Relaxed structures from a DFT study of cyclo[CCCHCHCHCH] adsorbed on Ru(10-15)

They can include metastable forms and reference structures, such as a clean host or a free molecule. Learned potentials proposed many of the starting structures, and made any amorphous part.

A slab (C6H4Ru80), relaxed in rev-vdW-DF2 with the first 40 atoms held:
90
Lattice="12.5651 0 0 -1.1695 10.7792 0 0 0 25" pbc="T T F"
Ru 6.883 0.747 6
Ru 6.591 3.442 6
Ru 6.299 6.136 6
Ru 6.006 8.831 6
Ru 0.308 0.034 6.134
Ru 0.016 2.728 6.134
Ru -0.276 5.423 6.134
Ru -0.569 8.118 6.134
Ru 4.544 1.856 6.803
Ru 4.252 4.551 6.803
Ru 3.96 7.246 6.803
Ru 3.667 9.941 6.803
Ru 10.535 1.143 6.937
Ru 10.242 3.838 6.937
Ru 9.95 6.533 6.937
Ru 9.657 9.227 6.937
Ru 2.498 0.271 7.607
Ru 2.205 2.966 7.607
Ru 1.913 5.661 7.607
Ru 1.621 8.355 7.607
Ru 8.196 2.252 7.741
Ru 7.903 4.947 7.741
Ru 7.611 7.642 7.741
Ru 7.318 10.337 7.741
Ru 0.159 1.381 8.411
Ru -0.134 4.075 8.411
Ru -0.426 6.77 8.411
Ru -0.718 9.465 8.411
Ru 6.149 0.667 8.544
Ru 5.857 3.362 8.544
Ru 5.564 6.057 8.544
Ru 5.272 8.752 8.544
Ru 10.385 2.49 9.214
Ru 10.092 5.185 9.214
Ru 9.8 7.88 9.214
Ru 9.508 10.574 9.214
Ru 3.81 1.777 9.348
Ru 3.518 4.471 9.348
Ru 3.225 7.166 9.348
Ru 2.933 9.861 9.348
Ru 8.336 0.912 10.006
Ru 8.048 3.6 10.005
Ru 7.753 6.287 10.005
Ru 7.452 8.987 10.017
Ru 1.76 0.189 10.118
Ru 1.474 2.882 10.121
Ru 1.185 5.585 10.123
Ru 0.884 8.277 10.121
Ru 5.997 2.02 10.802
Ru 5.704 4.703 10.806
Ru 5.42 7.416 10.809
Ru 5.129 10.088 10.809
Ru 11.959 1.298 10.949
Ru 11.675 3.994 10.933
Ru 11.374 6.687 10.949
Ru 11.116 9.386 10.961
Ru 3.629 3.122 11.644
Ru 3.051 8.506 11.641
Ru 3.925 0.429 11.653
Ru 9.621 2.426 11.726
Ru 9.332 5.083 11.727
Ru 3.343 5.818 11.652
Ru 9.036 7.747 11.71
Ru 8.735 10.538 11.708
Ru 1.559 1.515 12.346
Ru 1.278 4.23 12.325
Ru 0.968 6.934 12.348
Ru 0.734 9.623 12.336
Ru 7.526 0.845 12.474
Ru 7.259 3.516 12.478
Ru 6.948 6.183 12.476
Ru 6.74 8.917 12.639
Ru 11.891 2.687 13.093
Ru 11.604 5.317 13.092
Ru 5.302 1.94 13.237
Ru 5.012 4.633 13.239
Ru 4.731 7.331 13.239
Ru 11.306 8.026 13.165
Ru 4.434 10.026 13.236
Ru 11.008 10.755 13.165
C 8.781 8.414 13.642
C 8.607 9.818 13.639
C 9.645 7.775 14.624
C 9.298 10.654 14.608
H 10.104 0.873 14.861
H 9.523 6.723 14.896
C 10.557 8.627 15.322
C 10.383 10.053 15.315
H 11.262 8.196 16.037
H 10.961 10.647 16.028

A slab (C6H4Ru80), relaxed in rev-vdW-DF2 with the first 40 atoms held:
90
Lattice="12.5651 0 0 -1.1695 10.7792 0 0 0 25" pbc="T T F"
Ru 6.883 0.747 6
Ru 6.591 3.442 6
Ru 6.299 6.136 6
Ru 6.006 8.831 6
Ru 0.308 0.034 6.134
Ru 0.016 2.728 6.134
Ru -0.276 5.423 6.134
Ru -0.569 8.118 6.134
Ru 4.544 1.856 6.803
Ru 4.252 4.551 6.803
Ru 3.96 7.246 6.803
Ru 3.667 9.941 6.803
Ru 10.535 1.143 6.937
Ru 10.242 3.838 6.937
Ru 9.95 6.533 6.937
Ru 9.657 9.227 6.937
Ru 2.498 0.271 7.607
Ru 2.205 2.966 7.607
Ru 1.913 5.661 7.607
Ru 1.621 8.355 7.607
Ru 8.196 2.252 7.741
Ru 7.903 4.947 7.741
Ru 7.611 7.642 7.741
Ru 7.318 10.337 7.741
Ru 0.159 1.381 8.411
Ru -0.134 4.075 8.411
Ru -0.426 6.77 8.411
Ru -0.718 9.465 8.411
Ru 6.149 0.667 8.544
Ru 5.857 3.362 8.544
Ru 5.564 6.057 8.544
Ru 5.272 8.752 8.544
Ru 10.385 2.49 9.214
Ru 10.092 5.185 9.214
Ru 9.8 7.88 9.214
Ru 9.508 10.574 9.214
Ru 3.81 1.777 9.348
Ru 3.518 4.471 9.348
Ru 3.225 7.166 9.348
Ru 2.933 9.861 9.348
Ru 8.34 0.905 10.005
Ru 8.045 3.591 10.005
Ru 7.745 6.293 10.017
Ru 7.459 8.996 10.006
Ru 1.766 0.187 10.121
Ru 1.478 2.89 10.122
Ru 1.177 5.581 10.121
Ru 0.883 8.273 10.118
Ru 5.997 2.008 10.806
Ru 5.712 4.722 10.809
Ru 5.421 7.393 10.809
Ru 5.12 10.105 10.802
Ru 11.968 1.298 10.933
Ru 11.666 3.992 10.949
Ru 11.082 9.382 10.949
Ru 11.408 6.691 10.961
Ru 3.921 0.427 11.644
Ru 3.344 5.811 11.641
Ru 9.625 2.388 11.726
Ru 3.635 3.123 11.653
Ru 9.327 5.051 11.708
Ru 9.028 7.843 11.71
Ru 3.048 8.513 11.653
Ru 8.744 10.51 11.726
Ru 1.57 1.534 12.325
Ru 1.26 4.239 12.348
Ru 1.026 6.927 12.336
Ru 0.683 9.599 12.346
Ru 7.551 0.821 12.478
Ru 7.24 3.488 12.475
Ru 6.649 8.929 12.474
Ru 7.032 6.222 12.639
Ru 11.896 2.621 13.093
Ru 11.014 10.77 13.093
Ru 5.304 1.938 13.239
Ru 5.024 4.636 13.239
Ru 11.597 5.33 13.165
Ru 4.727 7.331 13.236
Ru 11.303 8.059 13.165
Ru 4.426 10.024 13.237
C 9.068 5.713 13.641
C 8.903 7.118 13.641
C 9.928 5.063 14.618
C 9.603 7.945 14.612
H 9.799 4.011 14.882
H 9.246 8.944 14.874
C 10.847 5.904 15.319
C 10.686 7.332 15.314
H 11.547 5.465 16.032
H 11.272 7.919 16.026

A slab (C6H4Ru80), relaxed in rev-vdW-DF2 with the first 40 atoms held:
90
Lattice="12.5651 0 0 -1.1695 10.7792 0 0 0 25" pbc="T T F"
Ru 6.883 0.747 6
Ru 6.591 3.442 6
Ru 6.299 6.136 6
Ru 6.006 8.831 6
Ru 0.308 0.034 6.134
Ru 0.016 2.728 6.134
Ru -0.276 5.423 6.134
Ru -0.569 8.118 6.134
Ru 4.544 1.856 6.803
Ru 4.252 4.551 6.803
Ru 3.96 7.246 6.803
Ru 3.667 9.941 6.803
Ru 10.535 1.143 6.937
Ru 10.242 3.838 6.937
Ru 9.95 6.533 6.937
Ru 9.657 9.227 6.937
Ru 2.498 0.271 7.607
Ru 2.205 2.966 7.607
Ru 1.913 5.661 7.607
Ru 1.621 8.355 7.607
Ru 8.196 2.252 7.741
Ru 7.903 4.947 7.741
Ru 7.611 7.642 7.741
Ru 7.318 10.337 7.741
Ru 0.159 1.381 8.411
Ru -0.134 4.075 8.411
Ru -0.426 6.77 8.411
Ru -0.718 9.465 8.411
Ru 6.149 0.667 8.544
Ru 5.857 3.362 8.544
Ru 5.564 6.057 8.544
Ru 5.272 8.752 8.544
Ru 10.385 2.49 9.214
Ru 10.092 5.185 9.214
Ru 9.8 7.88 9.214
Ru 9.508 10.574 9.214
Ru 3.81 1.777 9.348
Ru 3.518 4.471 9.348
Ru 3.225 7.166 9.348
Ru 2.933 9.861 9.348
Ru 8.348 0.907 10.004
Ru 8.064 3.601 10.002
Ru 7.763 6.295 10.006
Ru 7.476 8.99 10.015
Ru 1.767 0.192 10.123
Ru 1.477 2.887 10.118
Ru 1.183 5.582 10.121
Ru 0.882 8.276 10.116
Ru 6.002 2.016 10.791
Ru 5.711 4.709 10.791
Ru 5.401 7.414 10.79
Ru 5.11 10.087 10.791
Ru 11.966 1.297 10.934
Ru 11.671 3.997 10.936
Ru 11.362 6.685 10.91
Ru 11.067 9.381 10.912
Ru 3.936 0.439 11.611
Ru 3.354 5.805 11.611
Ru 9.634 2.41 11.739
Ru 3.629 3.12 11.651
Ru 9.341 5.096 11.747
Ru 3.056 8.512 11.721
Ru 8.747 10.5 11.747
Ru 9.027 7.791 11.767
Ru 1.568 1.552 12.328
Ru 1.283 4.21 12.327
Ru 0.988 6.901 12.37
Ru 0.688 9.641 12.372
Ru 7.54 0.813 12.473
Ru 7.259 3.514 12.462
Ru 6.952 6.217 12.474
Ru 6.719 8.909 12.464
Ru 11.894 2.656 13.08
Ru 11.595 5.35 13.073
Ru 11.216 8.031 13.072
Ru 11.007 10.738 13.071
Ru 5.336 1.979 13.225
Ru 5.051 4.601 13.224
Ru 4.804 7.259 13.337
Ru 4.496 10.11 13.338
C 2.239 7.7 13.777
C 2.083 9.125 13.778
C 3.147 7.059 14.712
C 2.833 9.947 14.711
H 3.616 0.145 15.009
H 2.979 6.022 15.01
C 4.092 7.895 15.392
C 3.935 9.334 15.392
H 4.761 7.453 16.135
H 4.493 9.909 16.136

A slab (C6H4Ru80), relaxed in rev-vdW-DF2 with the first 40 atoms held:
90
Lattice="12.5651 0 0 -1.1695 10.7792 0 0 0 25" pbc="T T F"
Ru 6.883 0.747 6
Ru 6.591 3.442 6
Ru 6.299 6.136 6
Ru 6.006 8.831 6
Ru 0.308 0.034 6.134
Ru 0.016 2.728 6.134
Ru -0.276 5.423 6.134
Ru -0.569 8.118 6.134
Ru 4.544 1.856 6.803
Ru 4.252 4.551 6.803
Ru 3.96 7.246 6.803
Ru 3.667 9.941 6.803
Ru 10.535 1.143 6.937
Ru 10.242 3.838 6.937
Ru 9.95 6.533 6.937
Ru 9.657 9.227 6.937
Ru 2.498 0.271 7.607
Ru 2.205 2.966 7.607
Ru 1.913 5.661 7.607
Ru 1.621 8.355 7.607
Ru 8.196 2.252 7.741
Ru 7.903 4.947 7.741
Ru 7.611 7.642 7.741
Ru 7.318 10.337 7.741
Ru 0.159 1.381 8.411
Ru -0.134 4.075 8.411
Ru -0.426 6.77 8.411
Ru -0.718 9.465 8.411
Ru 6.149 0.667 8.544
Ru 5.857 3.362 8.544
Ru 5.564 6.057 8.544
Ru 5.272 8.752 8.544
Ru 10.385 2.49 9.214
Ru 10.092 5.185 9.214
Ru 9.8 7.88 9.214
Ru 9.508 10.574 9.214
Ru 3.81 1.777 9.348
Ru 3.518 4.471 9.348
Ru 3.225 7.166 9.348
Ru 2.933 9.861 9.348
Ru 8.335 0.902 10.026
Ru 8.048 3.601 10.014
Ru 7.763 6.296 10.021
Ru 7.448 8.987 10.006
Ru 1.764 0.193 10.112
Ru 1.48 2.888 10.113
Ru 1.184 5.586 10.117
Ru 0.886 8.278 10.116
Ru 5.996 2.007 10.787
Ru 5.712 4.7 10.8
Ru 5.404 7.378 10.786
Ru 5.119 10.113 10.8
Ru 11.965 1.314 10.939
Ru 11.678 4.007 10.934
Ru 11.371 6.705 10.953
Ru 11.104 9.396 10.952
Ru 3.934 0.438 11.64
Ru 3.337 5.809 11.643
Ru 3.044 8.502 11.642
Ru 9.635 2.444 11.714
Ru 3.643 3.114 11.652
Ru 9.332 5.102 11.737
Ru 9.043 7.794 11.742
Ru 8.762 10.506 11.707
Ru 1.577 1.529 12.329
Ru 1.278 4.235 12.322
Ru 0.983 6.933 12.334
Ru 0.718 9.625 12.336
Ru 7.266 3.493 12.476
Ru 6.956 6.158 12.472
Ru 6.574 8.854 12.55
Ru 7.681 0.782 12.623
Ru 12.262 0.027 13.149
Ru 11.899 2.711 13.1
Ru 11.606 5.343 13.09
Ru 5.353 1.918 13.23
Ru 5.021 4.609 13.233
Ru 4.704 7.3 13.235
Ru 11.329 8.089 13.157
Ru 4.406 10.014 13.234
C 8.238 9.252 13.603
C 8.215 10.691 13.734
C 9.222 8.398 14.265
C 10.43 0.523 14.548
H 8.924 7.391 14.563
H 10.308 1.559 14.889
C 10.284 9.054 14.984
C 10.269 10.487 15.157
H 10.878 8.473 15.701
H 12.098 0.147 15.911

A slab (C6H4Ru80), relaxed in rev-vdW-DF2 with the first 40 atoms held:
90
Lattice="12.5651 0 0 -1.1695 10.7792 0 0 0 25" pbc="T T F"
Ru 6.883 0.747 6
Ru 6.591 3.442 6
Ru 6.299 6.136 6
Ru 6.006 8.831 6
Ru 0.308 0.034 6.134
Ru 0.016 2.728 6.134
Ru -0.276 5.423 6.134
Ru -0.569 8.118 6.134
Ru 4.544 1.856 6.803
Ru 4.252 4.551 6.803
Ru 3.96 7.246 6.803
Ru 3.667 9.941 6.803
Ru 10.535 1.143 6.937
Ru 10.242 3.838 6.937
Ru 9.95 6.533 6.937
Ru 9.657 9.227 6.937
Ru 2.498 0.271 7.607
Ru 2.205 2.966 7.607
Ru 1.913 5.661 7.607
Ru 1.621 8.355 7.607
Ru 8.196 2.252 7.741
Ru 7.903 4.947 7.741
Ru 7.611 7.642 7.741
Ru 7.318 10.337 7.741
Ru 0.159 1.381 8.411
Ru -0.134 4.075 8.411
Ru -0.426 6.77 8.411
Ru -0.718 9.465 8.411
Ru 6.149 0.667 8.544
Ru 5.857 3.362 8.544
Ru 5.564 6.057 8.544
Ru 5.272 8.752 8.544
Ru 10.385 2.49 9.214
Ru 10.092 5.185 9.214
Ru 9.8 7.88 9.214
Ru 9.508 10.574 9.214
Ru 3.81 1.777 9.348
Ru 3.518 4.471 9.348
Ru 3.225 7.166 9.348
Ru 2.933 9.861 9.348
Ru 8.33 0.903 10.017
Ru 8.044 3.607 10.006
Ru 7.756 6.295 10.005
Ru 7.46 8.981 10.005
Ru 1.762 0.192 10.121
Ru 1.468 2.884 10.118
Ru 1.181 5.577 10.121
Ru 0.893 8.28 10.123
Ru 6.007 2.004 10.81
Ru 5.705 4.715 10.802
Ru 5.412 7.398 10.806
Ru 5.127 10.111 10.808
Ru 11.666 3.993 10.949
Ru 11.383 6.689 10.933
Ru 11.082 9.382 10.949
Ru 11.993 1.303 10.961
Ru 3.929 0.421 11.641
Ru 3.336 5.817 11.644
Ru 9.614 2.453 11.708
Ru 3.633 3.124 11.652
Ru 9.328 5.121 11.726
Ru 9.04 7.778 11.726
Ru 3.051 8.513 11.653
Ru 8.742 10.441 11.71
Ru 1.611 1.538 12.336
Ru 1.267 4.21 12.346
Ru 0.985 6.924 12.325
Ru 0.676 9.63 12.348
Ru 7.233 3.54 12.474
Ru 6.966 6.211 12.478
Ru 6.656 8.878 12.476
Ru 7.616 0.837 12.639
Ru 11.598 5.381 13.093
Ru 11.311 8.012 13.092
Ru 5.311 1.942 13.236
Ru 11.887 2.671 13.166
Ru 5.01 4.636 13.237
Ru 4.719 7.328 13.239
Ru 4.44 10.027 13.239
Ru 11.013 10.721 13.164
C 9.662 0.319 13.643
C 9.478 1.722 13.639
C 10.171 2.562 14.604
C 9.357 10.463 14.626
H 9.805 3.56 14.857
H 9.237 9.412 14.899
C 11.436 0.539 15.322
C 11.26 1.965 15.311
H 12.142 0.112 16.038
H 11.836 2.562 16.021
